Relaxed surfaces of Mo2CoB2 (Immm)

Miller indices refer to the conventional cell with roughly a = 7.1 Å, b = 4.6 Å, c = 3.2 Å. A slab's termination, or an adsorbate's site, needn't be the most stable one. Unless it was free, the lattice is the bulk crystal's, which may come from another functional.

A (211) slab (8 B, 4 Co and 8 Mo atoms), relaxed in RPBE:
20
Lattice="4.5333 0 0 -1.2013 5.4502 0 0 0 21.771" pbc="T T F"
B 3.406 3.473 7.375
Mo 2.303 1.491 7.686
B -0.051 2.131 7.728
Co 0.062 0.054 7.773
Mo 1.163 4.059 7.972
B 1.261 0.042 9.411
Mo 3.38 3.524 9.652
Co 1.085 2.082 9.786
Mo 3.405 0.704 10.031
B 1.035 4.125 10.273
B 2.316 2.188 11.498
Mo 1.147 0.16 11.74
Co 2.266 4.232 11.985
Mo -0.029 2.789 12.119
B 3.292 0.821 12.36
Mo 2.188 2.255 13.799
Co -0.043 0.809 13.998
B 3.402 4.182 14.043
Mo 1.048 4.822 14.085
B -0.055 2.84 14.396

A (211) slab with H added as an adsorbate (16 B, 8 Co, 1 H and 16 Mo atoms), relaxed in RPBE with the first 20 atoms held:
41
Lattice="3.332 5.4502 0 -5.7347 5.4502 0 0 0 21.771" pbc="T T F"
B -1.127 3.473 6.125
B -2.328 8.923 6.125
Mo -3.432 6.941 6.436
Mo 1.101 6.941 6.436
B -0.051 2.131 6.478
Co -5.672 5.504 6.523
Co -1.139 5.504 6.523
B -1.253 7.581 6.478
Mo -3.37 4.059 6.722
Mo 1.163 4.059 6.722
B -4.474 5.492 8.161
B 0.059 5.492 8.161
Mo -1.154 3.524 8.402
Mo -2.355 8.974 8.402
Co 1.085 2.082 8.536
Co -0.116 7.532 8.536
Mo -2.329 6.154 8.781
Mo 2.204 6.154 8.781
B -3.498 4.125 9.023
B 1.035 4.125 9.023
B -3.418 7.634 10.245
B -2.214 2.188 10.254
Mo -4.591 5.606 10.512
Mo -0.047 5.614 10.492
Co -2.263 4.234 10.729
Co 2.264 4.227 10.727
Mo -0.031 2.791 10.874
Mo -1.228 8.242 10.866
B -2.437 6.274 11.108
B 2.113 6.271 11.104
Mo -3.524 7.711 12.541
Mo -2.34 2.252 12.565
B -1.107 4.191 12.728
Co -1.238 6.27 12.741
B -2.315 9.647 12.727
Co -0.033 0.848 12.798
Mo -3.466 4.811 12.832
Mo 1.055 4.831 12.847
B -0.007 2.882 13.121
B -1.253 8.304 13.139
H 1.853 6.34 13.783

A (211) slab with H added as an adsorbate (16 B, 8 Co, 1 H and 16 Mo atoms), relaxed in RPBE with the first 20 atoms held:
41
Lattice="3.332 5.4502 0 -5.7347 5.4502 0 0 0 21.771" pbc="T T F"
B -1.127 3.473 6.125
B -2.328 8.923 6.125
Mo -3.432 6.941 6.436
Mo 1.101 6.941 6.436
B -0.051 2.131 6.478
Co -5.672 5.504 6.523
Co -1.139 5.504 6.523
B -1.253 7.581 6.478
Mo -3.37 4.059 6.722
Mo 1.163 4.059 6.722
B -4.474 5.492 8.161
B 0.059 5.492 8.161
Mo -1.154 3.524 8.402
Mo -2.355 8.974 8.402
Co 1.085 2.082 8.536
Co -0.116 7.532 8.536
Mo -2.329 6.154 8.781
Mo 2.204 6.154 8.781
B -3.498 4.125 9.023
B 1.035 4.125 9.023
B -2.211 2.187 10.251
B -3.421 7.629 10.251
Mo -4.59 5.606 10.498
Mo -0.043 5.61 10.495
Co -2.267 4.237 10.735
Co 2.263 4.219 10.711
Mo -0.029 2.788 10.874
Mo -1.23 8.248 10.865
B -2.44 6.275 11.109
B 2.116 6.258 11.128
Mo -2.328 2.254 12.547
Mo -3.533 7.713 12.561
Co -1.231 6.271 12.739
B -2.326 9.634 12.686
Co -0.027 0.833 12.813
B -1.147 4.204 12.802
Mo 1.048 4.829 12.813
Mo -3.477 4.811 12.851
B -0.07 2.883 13.141
B -1.24 8.292 13.122
H -4.285 6.338 13.742

A (211) slab with N added as an adsorbate (16 B, 8 Co, 16 Mo and 1 N atoms), relaxed in RPBE with the first 20 atoms held:
41
Lattice="3.332 5.4502 0 -5.7347 5.4502 0 0 0 21.771" pbc="T T F"
B -1.127 3.473 6.125
B -2.328 8.923 6.125
Mo -3.432 6.941 6.436
Mo 1.101 6.941 6.436
B -0.051 2.131 6.478
Co -5.672 5.504 6.523
Co -1.139 5.504 6.523
B -1.253 7.581 6.478
Mo -3.37 4.059 6.722
Mo 1.163 4.059 6.722
B -4.474 5.492 8.161
B 0.059 5.492 8.161
Mo -1.154 3.524 8.402
Mo -2.355 8.974 8.402
Co 1.085 2.082 8.536
Co -0.116 7.532 8.536
Mo -2.329 6.154 8.781
Mo 2.204 6.154 8.781
B -3.498 4.125 9.023
B 1.035 4.125 9.023
B -2.223 2.178 10.245
B -3.41 7.651 10.253
Mo -4.569 5.612 10.488
Mo -0.07 5.61 10.498
Co -2.277 4.215 10.679
Mo -0.029 2.799 10.846
Co 2.276 4.264 10.758
Mo -1.23 8.226 10.883
B -2.394 6.243 11.141
B 2.068 6.292 11.098
B -1.118 4.191 12.517
Mo -2.331 2.257 12.616
Mo -3.525 7.667 12.552
Co -0.012 0.79 12.681
Mo -3.482 4.818 12.8
B -2.369 9.646 12.772
Mo 1.019 4.807 12.937
Co -1.191 6.314 12.895
B -0.024 2.815 13.088
B -1.334 8.361 13.161
N 0.515 6.35 13.92

A (211) slab with N added as an adsorbate (16 B, 8 Co, 16 Mo and 1 N atoms), relaxed in RPBE with the first 20 atoms held:
41
Lattice="3.332 5.4502 0 -5.7347 5.4502 0 0 0 21.771" pbc="T T F"
B -1.127 3.473 6.125
B -2.328 8.923 6.125
Mo -3.432 6.941 6.436
Mo 1.101 6.941 6.436
B -0.051 2.131 6.478
Co -5.672 5.504 6.523
Co -1.139 5.504 6.523
B -1.253 7.581 6.478
Mo -3.37 4.059 6.722
Mo 1.163 4.059 6.722
B -4.474 5.492 8.161
B 0.059 5.492 8.161
Mo -1.154 3.524 8.402
Mo -2.355 8.974 8.402
Co 1.085 2.082 8.536
Co -0.116 7.532 8.536
Mo -2.329 6.154 8.781
Mo 2.204 6.154 8.781
B -3.498 4.125 9.023
B 1.035 4.125 9.023
B -2.217 2.179 10.245
B -3.425 7.648 10.259
Mo -4.576 5.623 10.502
Mo -0.069 5.607 10.478
Co -2.28 4.22 10.712
Co 2.263 4.255 10.759
Mo -0.016 2.799 10.887
Mo -1.241 8.23 10.862
B -2.417 6.255 11.103
B 2.075 6.295 11.078
Mo -2.339 2.257 12.549
B -1.132 4.214 12.543
Mo -3.532 7.686 12.623
B -2.248 9.626 12.597
Co -0.103 0.76 12.701
Mo -3.445 4.841 12.832
Co -1.215 6.297 12.756
Mo 1.064 4.804 12.917
B -1.202 8.311 13.132
B -0.161 2.774 13.293
N 0.994 3.19 14.068

A (211) slab with N added as an adsorbate (16 B, 8 Co, 16 Mo and 1 N atoms), relaxed in RPBE with the first 20 atoms held:
41
Lattice="3.332 5.4502 0 -5.7347 5.4502 0 0 0 21.771" pbc="T T F"
B -1.127 3.473 6.125
B -2.328 8.923 6.125
Mo -3.432 6.941 6.436
Mo 1.101 6.941 6.436
B -0.051 2.131 6.478
Co -5.672 5.504 6.523
Co -1.139 5.504 6.523
B -1.253 7.581 6.478
Mo -3.37 4.059 6.722
Mo 1.163 4.059 6.722
B -4.474 5.492 8.161
B 0.059 5.492 8.161
Mo -1.154 3.524 8.402
Mo -2.355 8.974 8.402
Co 1.085 2.082 8.536
Co -0.116 7.532 8.536
Mo -2.329 6.154 8.781
Mo 2.204 6.154 8.781
B -3.498 4.125 9.023
B 1.035 4.125 9.023
B -3.408 7.639 10.241
B -2.216 2.184 10.253
Mo -4.587 5.604 10.528
Mo -0.046 5.62 10.5
Co -2.255 4.236 10.707
Co 2.27 4.238 10.723
Mo -0.026 2.79 10.87
Mo -1.208 8.238 10.86
B -2.408 6.27 11.1
B 2.121 6.276 11.096
Mo -3.504 7.695 12.534
Mo -2.293 2.273 12.626
B -2.276 9.668 12.625
B -1.056 4.213 12.653
Co -0.056 0.884 12.845
Mo -3.433 4.834 12.828
Co -1.253 6.292 12.751
Mo 1.127 4.839 12.92
B 0.076 2.914 13.112
B -1.254 8.335 13.122
N 1.553 6.386 13.936
